Relaxed structures: Im-3m Nb(100) on Fm-3m TaN(100)

9 cells of Nb(100) on 10 of TaN(100), with [010] along [01-2]; the film is strained by −0.7% and −0.7% in the plane and +1.0% along its normal. The learned potential PET-MAD placed the film on the substrate, for up to three pairs of terminations. DFT then relaxed up to 6 Å on each side of the interface, with the rest of the substrate held and the rest of the film rigid, and the same atoms of each slab alone.

The interface (N60Nb63Ta60), relaxed in r2SCAN+rVV10:
183
Lattice="3.1032 9.3095 0 -9.3095 3.1032 0 0 0 38.4" pbc="T T F"
N -6.484 3.003 7.54
N -3.381 3.003 7.54
N -0.277 3.003 7.54
N -6.484 6.106 7.54
N -3.381 6.106 7.54
N -0.277 6.106 7.54
N -6.484 9.209 7.54
N -3.381 9.209 7.54
N -0.277 9.209 7.54
N 2.826 9.209 7.54
Ta -1.831 1.448 7.901
Ta -8.037 4.551 7.901
Ta -4.934 4.551 7.901
Ta -1.831 4.551 7.901
Ta 1.272 4.551 7.901
Ta -4.934 7.654 7.901
Ta -1.831 7.654 7.901
Ta 1.272 7.654 7.901
Ta -4.934 10.757 7.901
Ta -1.831 10.757 7.901
Ta -6.444 3.025 9.826
Ta -3.341 3.025 9.826
Ta -0.238 3.025 9.826
Ta -6.444 6.128 9.826
Ta -3.341 6.128 9.826
Ta -0.238 6.128 9.826
Ta -6.444 9.231 9.826
Ta -3.341 9.231 9.826
Ta -0.238 9.231 9.826
Ta 2.865 9.231 9.826
N -1.789 1.476 10.078
N -7.995 4.58 10.078
N -4.892 4.58 10.078
N -1.789 4.58 10.078
N 1.314 4.58 10.078
N -4.892 7.683 10.078
N -1.789 7.683 10.078
N 1.314 7.683 10.078
N -4.892 10.786 10.078
N -1.789 10.786 10.078
N -6.507 3.011 12.081
N -3.404 3.011 12.081
N -0.301 3.011 12.081
N -6.507 6.114 12.081
N -3.404 6.114 12.081
N -0.301 6.114 12.081
N -6.507 9.217 12.081
N -3.404 9.217 12.081
N -0.301 9.217 12.081
N 2.802 9.217 12.081
Ta -1.844 1.462 12.292
Ta -8.05 4.565 12.292
Ta -4.947 4.565 12.292
Ta -1.844 4.565 12.292
Ta 1.259 4.565 12.292
Ta -4.947 7.668 12.292
Ta -1.844 7.668 12.292
Ta 1.259 7.668 12.292
Ta -4.947 10.771 12.292
Ta -1.844 10.771 12.292
N -1.998 1.665 14.329
Ta -0.134 2.926 14.349
Ta 2.701 9.316 14.344
Ta -6.331 2.931 14.36
Ta -3.526 3.122 14.355
N -7.866 4.355 14.374
N -1.655 4.367 14.371
N -5.091 4.78 14.393
N 1.124 4.782 14.384
Ta -3.253 6.024 14.373
Ta -6.62 6.206 14.384
Ta -0.402 6.228 14.359
N -4.773 7.459 14.409
N 1.457 7.465 14.376
N -2.003 7.871 14.393
Ta -6.322 9.137 14.377
Ta -0.147 9.104 14.352
Ta -3.514 9.306 14.38
N -1.663 10.564 14.38
N -5.077 10.99 14.386
Ta -1.736 1.421 16.405
Ta -8.114 4.627 16.459
Ta -4.856 4.566 16.494
Ta -1.913 4.629 16.451
Ta 1.385 4.556 16.471
Ta -1.782 7.604 16.491
Ta -5.011 7.688 16.52
Ta 1.219 7.699 16.468
Ta -4.81 10.732 16.476
Ta -1.934 10.778 16.464
N -3.36 2.947 16.583
N -6.502 3.111 16.612
N -0.3 3.121 16.598
N -0.226 6.046 16.619
N 2.885 9.143 16.6
N -0.317 9.275 16.588
N -6.455 6.053 16.681
N -3.426 6.193 16.692
N -3.353 9.116 16.682
N -6.48 9.305 16.669
N -1.815 1.464 18.453
N -8.039 4.621 18.638
N -1.883 4.572 18.629
N 1.321 7.675 18.634
N -1.83 10.735 18.631
N -4.949 4.582 18.67
N 1.313 4.596 18.659
N -1.837 7.64 18.669
N -4.943 7.674 18.709
N -4.886 10.751 18.664
Ta -3.409 2.943 18.872
Ta -6.486 3.028 18.895
Ta -0.343 3.059 18.874
Ta -0.273 6.112 18.898
Ta -0.204 9.192 18.867
Ta 2.869 9.287 18.87
Ta -6.553 6.148 19.111
Ta -3.413 6.058 19.109
Ta -3.31 9.183 19.103
Ta -6.44 9.301 19.105
Nb -2.135 3.977 20.918
Nb -5.393 4.384 20.945
Nb -8.632 4.874 20.917
Nb 1.098 5.027 20.94
Nb -1.637 7.211 20.942
Nb 1.588 8.268 20.916
Nb -1.23 10.463 20.918
Nb -4.459 10.956 20.941
Nb -4.927 7.672 20.989
Nb -1.825 1.463 22.602
Nb -3.702 5.694 22.612
Nb -6.904 6.446 22.611
Nb -2.95 8.891 22.615
Nb -6.149 9.645 22.608
Nb -4.908 2.612 22.9
Nb -8.046 3.416 22.901
Nb -0.672 4.543 22.902
Nb 0.131 7.689 22.903
Nb -4.926 7.667 24.33
Nb 0.276 2.403 24.4
Nb -2.767 3.561 24.396
Nb -5.874 4.604 24.425
Nb 1.319 5.512 24.422
Nb -1.862 6.719 24.423
Nb 2.225 8.67 24.4
Nb -0.819 9.825 24.401
Nb -3.977 10.732 24.42
Nb -1.823 1.459 26.031
Nb -4.926 2.493 26.031
Nb -8.029 3.528 26.031
Nb -0.788 4.562 26.031
Nb -3.891 5.596 26.031
Nb -6.995 6.631 26.031
Nb 0.246 7.665 26.031
Nb -2.857 8.699 26.031
Nb -5.96 9.734 26.031
Nb 0.247 2.493 27.706
Nb -2.856 3.528 27.706
Nb -5.959 4.562 27.706
Nb 1.281 5.596 27.706
Nb -1.822 6.631 27.706
Nb -4.925 7.665 27.706
Nb 2.316 8.7 27.706
Nb -0.788 9.734 27.706
Nb -3.891 10.768 27.706
Nb -1.824 1.455 29.375
Nb -4.927 2.49 29.375
Nb -8.03 3.524 29.375
Nb -0.79 4.558 29.375
Nb -3.893 5.593 29.375
Nb -6.996 6.627 29.375
Nb 0.245 7.662 29.375
Nb -2.858 8.696 29.375
Nb -5.962 9.73 29.375
Nb 0.244 2.484 30.861
Nb -2.86 3.518 30.861
Nb -5.963 4.553 30.861
Nb 1.278 5.587 30.861
Nb -1.825 6.622 30.861
Nb -4.928 7.656 30.861
Nb 2.312 8.69 30.861
Nb -0.791 9.725 30.861
Nb -3.894 10.759 30.861

The strained slab of Im-3m Nb(100) alone (Nb63), relaxed in r2SCAN+rVV10:
63
Lattice="3.1032 9.3095 0 -9.3095 3.1032 0 0 0 23.04" pbc="T T F"
Nb 0.271 2.498 6.704
Nb -2.833 3.531 6.703
Nb -5.936 4.567 6.703
Nb 1.305 5.601 6.704
Nb -1.797 6.634 6.703
Nb -4.902 7.669 6.704
Nb 2.341 8.705 6.704
Nb -0.765 9.736 6.704
Nb -3.866 10.774 6.704
Nb -1.796 1.476 8.181
Nb -4.899 2.51 8.181
Nb -8.003 3.542 8.181
Nb -0.762 4.58 8.181
Nb -3.866 5.614 8.181
Nb -6.97 6.645 8.181
Nb 0.273 7.683 8.181
Nb -2.83 8.716 8.181
Nb -5.934 9.748 8.182
Nb 0.274 2.516 9.841
Nb -2.829 3.553 9.841
Nb -5.933 4.583 9.841
Nb 1.307 5.619 9.841
Nb -1.794 6.655 9.841
Nb -4.898 7.686 9.841
Nb 2.344 8.721 9.841
Nb -0.76 9.758 9.841
Nb -3.863 10.79 9.841
Nb -1.792 1.489 11.518
Nb -4.895 2.523 11.518
Nb -7.998 3.558 11.518
Nb -0.758 4.592 11.518
Nb -3.861 5.627 11.518
Nb -6.964 6.661 11.518
Nb 0.277 7.695 11.518
Nb -2.826 8.73 11.518
Nb -5.929 9.764 11.518
Nb 0.278 2.523 13.194
Nb -2.826 3.558 13.194
Nb -5.929 4.592 13.194
Nb 1.312 5.627 13.194
Nb -1.791 6.661 13.194
Nb -4.894 7.695 13.194
Nb 2.346 8.73 13.194
Nb -0.757 9.764 13.194
Nb -3.86 10.799 13.194
Nb -1.794 1.485 14.862
Nb -4.897 2.52 14.862
Nb -8 3.554 14.862
Nb -0.759 4.589 14.862
Nb -3.862 5.623 14.862
Nb -6.965 6.657 14.862
Nb 0.275 7.692 14.862
Nb -2.828 8.726 14.862
Nb -5.931 9.76 14.862
Nb 0.274 2.514 16.349
Nb -2.829 3.549 16.349
Nb -5.932 4.583 16.349
Nb 1.309 5.617 16.349
Nb -1.794 6.652 16.349
Nb -4.898 7.686 16.349
Nb 2.343 8.72 16.349
Nb -0.76 9.755 16.349
Nb -3.863 10.789 16.349
